Relaxed point defects in TaHf2N3O2 (Cmcm)

Each is one defect in a periodic cell, named by the atoms that it adds and removes. Nearby atoms may have rearranged, and its site needn't be the most stable one. Unless it was free, the lattice is the bulk crystal's, which may come from another functional.

Al in place of one Hf atom (AlHf19N30O20Ta10, charge +1), loosely relaxed in r2SCAN:
80
Lattice="0 0 -10.2725 0 10.3469 0 10.1368 5.1735 0" pbc="T T T"
Hf 6.082 3.673 -9.578
Hf 4.073 8.845 -9.592
Hf 8.159 8.866 -9.642
Hf 10.133 14.007 -9.597
N 0.011 3.107 -9.453
Hf 2.028 3.697 -9.53
N 6.123 8.274 -9.489
N 4.06 3.125 -9.403
N 2.039 8.305 -9.441
N 8.106 13.461 -9.429
O 0.032 0.482 -9.085
O 6.123 5.659 -9.064
O 8.132 10.812 -9.052
O 2.036 5.676 -9.032
O 4.07 10.817 -9.016
N 2.013 2.565 -7.673
Ta 2.037 7.219 -7.694
Ta 6.119 7.212 -7.714
Ta 10.136 7.212 -7.669
N 0.001 7.724 -7.699
N 4.076 7.733 -7.707
N 8.115 7.74 -7.721
Ta 4.052 12.375 -7.662
Ta 8.128 12.377 -7.696
N 6.06 12.891 -7.675
O 1.983 5.642 -6.351
O 6.077 5.63 -6.372
O 8.132 10.811 -6.37
O 10.054 5.678 -6.312
O 4.037 10.817 -6.335
N 2.033 8.302 -5.957
N 6.098 8.269 -5.955
N 8.093 13.459 -5.958
N 3.993 3.084 -5.886
N 10.113 8.24 -5.93
Hf 6.056 3.643 -5.796
Hf 1.951 3.675 -5.77
Hf 4.064 8.85 -5.809
Hf 8.133 8.845 -5.81
Hf 10.123 14.041 -5.795
Al 9.914 6.536 -4.608
Hf 6.068 6.641 -4.517
Hf 2.02 6.681 -4.476
Hf 8.102 11.849 -4.481
Hf 4.015 11.848 -4.419
N 4.053 7.229 -4.294
N 6.064 12.376 -4.297
N 10.131 12.427 -4.319
N 1.88 1.989 -4.165
N 8.129 7.188 -4.247
O 2.076 4.721 -3.9
O 6.064 4.69 -3.907
O 4.036 9.875 -3.902
O 8.082 9.882 -3.938
O 10.013 15.093 -3.944
N 0.644 2.216 -3.147
Ta 6.124 3.151 -2.557
N 2.002 7.837 -2.57
N 6.03 7.885 -2.58
Ta 3.949 8.346 -2.57
Ta 7.849 8.342 -2.636
N 8.108 12.984 -2.574
Ta 10.102 13.557 -2.612
N 4.094 2.631 -2.548
Ta 2.204 3.236 -2.479
O 2.014 4.744 -1.183
O 6.099 4.707 -1.219
O 0.046 9.871 -1.222
O 4.019 9.89 -1.206
O 8.122 9.894 -1.245
N 8.232 7.248 -1.001
N 2.06 2.129 -0.769
N 4.073 7.224 -0.84
N 6.088 12.414 -0.809
N 10.132 12.436 -0.831
Hf 0.099 1.45 -0.657
Hf 2.013 6.71 -0.651
Hf 6.094 6.678 -0.661
Hf 8.126 11.849 -0.67
Hf 4.078 11.85 -0.61

Al in place of one Hf atom (AlHf19N30O20Ta10, charge +3), loosely relaxed in r2SCAN:
80
Lattice="0 0 -10.2725 0 10.3469 0 10.1368 5.1735 0" pbc="T T T"
Hf 6.076 3.672 -9.595
Hf 4.107 8.85 -9.605
Hf 8.147 8.866 -9.614
Hf 10.123 13.995 -9.604
N 4.058 3.098 -9.453
Hf 2.051 3.708 -9.542
N 2.051 8.33 -9.455
N 6.136 8.273 -9.463
N 8.1 13.447 -9.45
N 0.028 3.116 -9.427
O 6.121 5.644 -9.063
O 2.014 5.683 -9.051
O 4.056 10.823 -9.053
O 8.112 10.816 -9.057
O 0.031 0.469 -9.041
Ta 0.004 2.038 -7.668
N 2.052 2.586 -7.709
Ta 2.066 7.244 -7.737
Ta 6.123 7.199 -7.708
N 0.003 7.714 -7.723
N 4.093 7.715 -7.72
N 8.154 7.724 -7.695
Ta 4.071 12.346 -7.703
Ta 8.132 12.361 -7.714
N 6.055 12.901 -7.69
O 6.092 5.622 -6.378
O 10.031 5.62 -6.364
O 2.028 5.665 -6.41
O 4.102 10.787 -6.373
O 8.173 10.787 -6.371
N 2.05 8.271 -5.963
N 6.123 8.26 -5.953
N 8.108 13.434 -5.968
N 0.061 3.039 -5.9
N 3.987 3.034 -5.854
Hf 2.01 3.781 -5.929
Hf 6.096 3.661 -5.831
Hf 0.009 8.802 -5.828
Hf 4.085 8.816 -5.82
Hf 8.154 8.826 -5.795
Al 9.726 6.349 -4.73
Hf 6.085 6.631 -4.489
Hf 2.052 6.684 -4.467
Hf 4.287 11.795 -4.479
Hf 8.178 11.813 -4.494
N 0.031 7.241 -4.315
N 4.071 7.216 -4.304
N 8.137 7.162 -4.255
N 6.154 12.337 -4.321
O 2.082 4.639 -3.984
O 10.02 15.073 -3.967
O 6.086 4.663 -3.931
O 4.034 9.86 -3.92
O 8.142 9.851 -3.924
N 0.772 2.194 -3.609
N 4.036 2.564 -2.671
N 0.175 2.877 -2.73
N 2.032 7.828 -2.579
N 6.072 7.838 -2.582
Ta 4.023 8.329 -2.575
Ta 7.945 8.326 -2.594
Ta 0.012 8.374 -2.594
N 8.123 12.996 -2.586
Ta 6.188 13.499 -2.557
Ta 2.241 3.344 -2.435
O 6.094 4.694 -1.241
O 2.234 4.793 -1.191
O 0.045 9.897 -1.235
O 4.058 9.882 -1.23
O 8.135 9.873 -1.234
N 2.015 2.126 -0.854
N 8.2 7.228 -0.91
N 6.073 12.404 -0.857
N 4.091 7.247 -0.829
N 0.002 7.261 -0.845
Hf 6.107 6.666 -0.658
Hf 2.048 6.761 -0.651
Hf 4.065 11.829 -0.662
Hf 8.126 11.839 -0.677
Hf 0.04 1.451 -0.538

Al in place of one Hf atom (AlHf19N30O20Ta10, charge +2, atomic moments summing to 0.7 μB), loosely relaxed in r2SCAN:
80
Lattice="0 0 -10.2725 0 10.3469 0 10.1368 5.1735 0" pbc="T T T"
Hf 2.018 3.696 -9.55
Hf 6.077 3.675 -9.576
Hf 4.068 8.851 -9.585
Hf 8.14 8.875 -9.607
Hf 10.131 13.98 -9.585
N 6.117 8.278 -9.474
N 0 3.105 -9.417
N 4.042 3.115 -9.433
N 2.04 8.297 -9.439
N 8.1 13.461 -9.431
O 0.012 0.457 -9.017
O 2.004 5.663 -9.037
O 6.106 5.659 -9.048
O 4.049 10.823 -9.027
O 8.124 10.815 -9.037
N 2.017 2.57 -7.683
Ta 2.046 7.219 -7.695
Ta 6.115 7.218 -7.694
N 0 7.712 -7.699
N 4.075 7.739 -7.699
N 8.109 7.749 -7.695
Ta 4.067 12.38 -7.676
Ta 8.122 12.376 -7.696
N 6.062 12.902 -7.688
Ta 10.127 7.226 -7.628
O 2.021 5.648 -6.361
O 6.096 5.651 -6.357
O 8.13 10.812 -6.357
O 9.992 5.66 -6.304
O 4.101 10.825 -6.346
N 2.029 8.298 -5.955
N 8.097 13.453 -5.964
N 4.024 3.108 -5.916
N 10.12 8.242 -5.913
N 6.096 8.278 -5.934
Hf 1.985 3.697 -5.831
Hf 6.076 3.671 -5.804
Hf 4.059 8.854 -5.805
Hf 8.132 8.861 -5.789
Hf 10.122 14.014 -5.803
Al 9.742 6.428 -4.644
Hf 2.013 6.68 -4.468
Hf 6.048 6.656 -4.494
Hf 4.108 11.851 -4.455
Hf 8.115 11.854 -4.476
N 2.033 2.032 -4.271
N 4.043 7.237 -4.286
N 6.095 12.409 -4.299
N 10.133 12.43 -4.311
N 8.119 7.215 -4.188
O 1.985 4.704 -3.913
O 6.071 4.704 -3.903
O 4.014 9.892 -3.9
O 8.084 9.893 -3.914
O 9.938 15.071 -3.937
N 0.912 2.045 -3.514
N 1.992 7.834 -2.563
N 5.997 7.896 -2.558
Ta 3.931 8.361 -2.559
Ta 7.799 8.384 -2.59
N 8.109 12.981 -2.558
Ta 10.1 13.548 -2.588
N 4.113 2.64 -2.541
Ta 2.268 3.249 -2.51
Ta 6.155 3.17 -2.543
O 2.122 4.741 -1.205
O 6.112 4.713 -1.214
O 0.031 9.877 -1.207
O 4.006 9.893 -1.205
O 8.096 9.897 -1.22
N 8.226 7.258 -0.988
N 1.978 2.117 -0.858
N 4.065 7.233 -0.831
N 6.078 12.408 -0.81
N 10.13 12.425 -0.823
Hf 8.115 11.852 -0.656
Hf 2.02 6.705 -0.647
Hf 6.074 6.677 -0.638
Hf 4.069 11.851 -0.618
Hf 0.038 1.422 -0.517

Al in place of one Hf atom (AlHf39N60O40Ta20, charge -1), loosely relaxed in r2SCAN:
160
Lattice="8.1095 0 10.2725 -8.1095 -10.3469 0 4.0547 -10.3469 -10.2725" pbc="T T T"
N 2.026 -12.405 -9.446
O 4.052 -9.882 -9.016
Ta -4.053 -18.646 -7.655
N -2.024 -18.149 -7.707
Ta 2.039 -13.477 -7.692
N 0.001 -12.976 -7.697
N 4.052 -12.937 -7.69
O -2.019 -15.052 -6.356
O 2.038 -15.04 -6.355
O 0.008 -9.883 -6.363
O 4.052 -9.786 -6.248
N -4.057 -17.543 -5.975
N 2.029 -12.386 -5.953
N -0.013 -17.586 -5.949
N -2.031 -12.409 -5.95
Hf -2.064 -17.045 -5.785
Hf 2.013 -17.024 -5.8
Hf -0.003 -11.85 -5.804
Hf 4.052 -11.765 -5.777
Hf 2.059 -6.698 -5.785
Hf -0.057 -19.2 -4.458
Hf -2.026 -14.034 -4.46
Hf 2.039 -14.005 -4.458
Hf 0.057 -8.859 -4.46
Al 4.05 -8.872 -4.489
N 2.012 -18.637 -4.312
N -4.057 -13.47 -4.308
N 0.004 -13.472 -4.308
N 4.053 -13.399 -4.314
N 2.112 -8.35 -4.323
N 5.996 -8.348 -4.324
O -2.04 -16.007 -3.905
O 2.028 -15.986 -3.907
O -0.002 -10.831 -3.906
O 8.107 -10.827 -3.907
O 4.05 -10.712 -3.879
O 2.03 -5.659 -3.904
N -0.02 -18.08 -2.58
N 4.049 -18.068 -2.562
Ta 2.002 -17.56 -2.571
N -6.083 -12.899 -2.562
N -2.03 -12.903 -2.564
N 2.029 -12.873 -2.567
N 6.077 -12.871 -2.567
Ta -4.058 -12.384 -2.563
Ta -0.002 -12.383 -2.564
Ta 8.101 -12.38 -2.563
Ta 4.048 -12.296 -2.588
N 0.021 -7.738 -2.58
N 4.052 -7.748 -2.567
Ta -2.009 -7.22 -2.574
Ta 2.077 -7.238 -2.589
Ta 6.019 -7.239 -2.589
O -2.049 -15.999 -1.221
O 2.023 -15.989 -1.227
O 6.069 -15.988 -1.224
O -4.056 -10.82 -1.222
O -0.004 -10.823 -1.22
O 4.051 -10.806 -1.19
O 8.108 -10.822 -1.222
O 2.046 -5.651 -1.22
O -2.019 -5.648 -1.224
N 2.02 -18.635 -0.822
N -4.056 -13.465 -0.816
N 0.002 -13.466 -0.818
N 8.103 -13.466 -0.819
N 4.052 -13.431 -0.829
N -2.021 -8.29 -0.823
N 2.028 -8.288 -0.811
N 6.078 -8.291 -0.813
N -0.002 -3.118 -0.818
Hf 4.048 -19.188 -0.653
Hf -2.027 -14.032 -0.672
Hf 2.04 -14.015 -0.677
Hf 6.065 -14.011 -0.675
Hf -4.053 -8.841 -0.672
Hf 0.009 -8.846 -0.675
Hf 4.053 -8.84 -0.676
Hf 8.099 -8.843 -0.676
Hf -2.031 -3.676 -0.668
Hf 2.026 -3.682 -0.668
Hf 2.027 -17.02 0.678
Hf 6.074 -17.02 0.68
Hf -4.056 -11.848 0.678
Hf -0.001 -11.85 0.678
Hf 4.052 -11.842 0.687
Hf 8.106 -11.849 0.678
Hf -2.027 -6.673 0.676
Hf 2.028 -6.67 0.674
Hf 6.08 -6.676 0.672
Hf -0.002 -1.493 0.681
N 4.051 -17.576 0.824
N -2.029 -12.408 0.829
N 2.025 -12.405 0.831
N 6.08 -12.405 0.832
N -4.055 -7.23 0.822
N 0 -7.232 0.826
N 4.052 -7.225 0.836
N 8.106 -7.232 0.823
N 2.025 -2.055 0.827
O 2.034 -15.044 1.227
O 6.073 -15.045 1.227
O -4.054 -9.874 1.226
O 0.002 -9.875 1.232
O 4.053 -9.872 1.247
O 8.106 -9.877 1.226
O -2.02 -4.698 1.233
O 2.013 -4.695 1.237
O 6.085 -4.701 1.233
Ta -2.027 -13.49 2.574
Ta 2.029 -13.493 2.577
Ta 6.085 -13.494 2.578
N -0.003 -12.975 2.576
N 4.052 -12.979 2.581
Ta -4.062 -8.312 2.576
Ta 0 -8.31 2.574
Ta 4.059 -8.309 2.575
Ta 8.121 -8.316 2.574
N -2.03 -7.794 2.573
N 2.023 -7.794 2.579
N 6.082 -7.8 2.576
N 10.129 -7.8 2.566
Ta 2.016 -3.126 2.579
N 4.049 -2.627 2.575
O 2.02 -15.052 3.917
O -4.061 -9.878 3.908
O -0.002 -9.874 3.917
O 4.054 -9.874 3.922
O 2.011 -4.689 3.919
O 6.087 -4.706 3.916
N -2.027 -12.408 4.321
N 2.026 -12.407 4.323
N -0.006 -7.229 4.323
N 4.055 -7.228 4.326
N 8.122 -7.246 4.326
N 2.021 -2.035 4.321
Hf 0 -11.848 4.47
Hf 4.053 -11.849 4.472
Hf 2.024 -6.669 4.47
Hf 6.096 -6.688 4.47
Hf 4.053 -1.498 4.468
Hf 2.024 -14.033 5.813
Hf -0.012 -8.841 5.82
Hf 4.06 -8.842 5.819
Hf 2.012 -3.654 5.815
Hf 6.078 -3.678 5.814
N 2.023 -8.284 5.964
N 6.095 -8.302 5.962
N 4.048 -3.121 5.963
N 8.107 -3.119 5.965
O -0.004 -10.82 6.37
O 4.052 -10.821 6.371
O 6.093 -5.652 6.366
O 2.006 -5.635 6.368
N 4.057 -7.716 7.707
Ta 2.017 -7.205 7.71
N 6.083 -2.551 7.708
Ta 8.106 -2.034 7.712
O -0.003 -10.817 9.055
N 2.025 -8.289 9.453
